Relaxed crystal structures

ZrOsB (P-62m), relaxed in r2SCAN:
{"group": "P-62m", "cell": {"a": 6.584, "c": 3.213}, "sites": [["Zr", "3g", 0.5912, 0, 0.5], ["Os", "3f", 0.2458, 0, 0], ["B", "2c", "1/3", "2/3", 0], ["B", "1b", 0, 0, 0.5]]}

ZrOsB (Pmma), relaxed in r2SCAN:
{"group": "Pmma", "cell": {"a": 11.357, "b": 3.239, "c": 6.553}, "sites": [["Zr", "2f", 0.25, 0.5, 0.1409], ["Zr", "4j", 0.0474, 0.5, 0.7581], ["Os", "2e", 0.25, 0, 0.7918], ["Os", "4i", 0.1268, 0, 0.4209], ["B", "2f", 0.25, 0.5, 0.5422], ["B", "4i", 0.0812, 0, 0.0494]]}

ZrOsB (Pnma), no spin, relaxed in r2SCAN:
{"group": "Pnma", "cell": {"a": 6.319, "b": 3.489, "c": 7.449}, "sites": [["Zr", "4c", 0.0318, 0.25, 0.6771], ["Os", "4c", 0.156, 0.25, 0.0587], ["B", "4c", 0.7856, 0.25, 0.1244]]}

ZrReB (Pmma), relaxed in r2SCAN:
{"group": "Pmma", "cell": {"a": 11.354, "b": 3.327, "c": 6.549}, "sites": [["Zr", "2f", 0.25, 0.5, 0.1479], ["Zr", "4j", 0.0514, 0.5, 0.7554], ["Re", "2e", 0.25, 0, 0.7948], ["Re", "4i", 0.1254, 0, 0.4212], ["B", "2f", 0.25, 0.5, 0.5452], ["B", "4i", 0.0827, 0, 0.0538]]}

ZrIrB (Pmma), relaxed in r2SCAN:
{"group": "Pmma", "cell": {"a": 10.993, "b": 3.46, "c": 6.383}, "sites": [["Zr", "2f", 0.25, 0.5, 0.1383], ["Zr", "4j", 0.0434, 0.5, 0.7646], ["Ir", "2e", 0.25, 0, 0.7913], ["Ir", "4i", 0.1276, 0, 0.4226], ["B", "2f", 0.25, 0.5, 0.5495], ["B", "4i", 0.0827, 0, 0.0476]]}
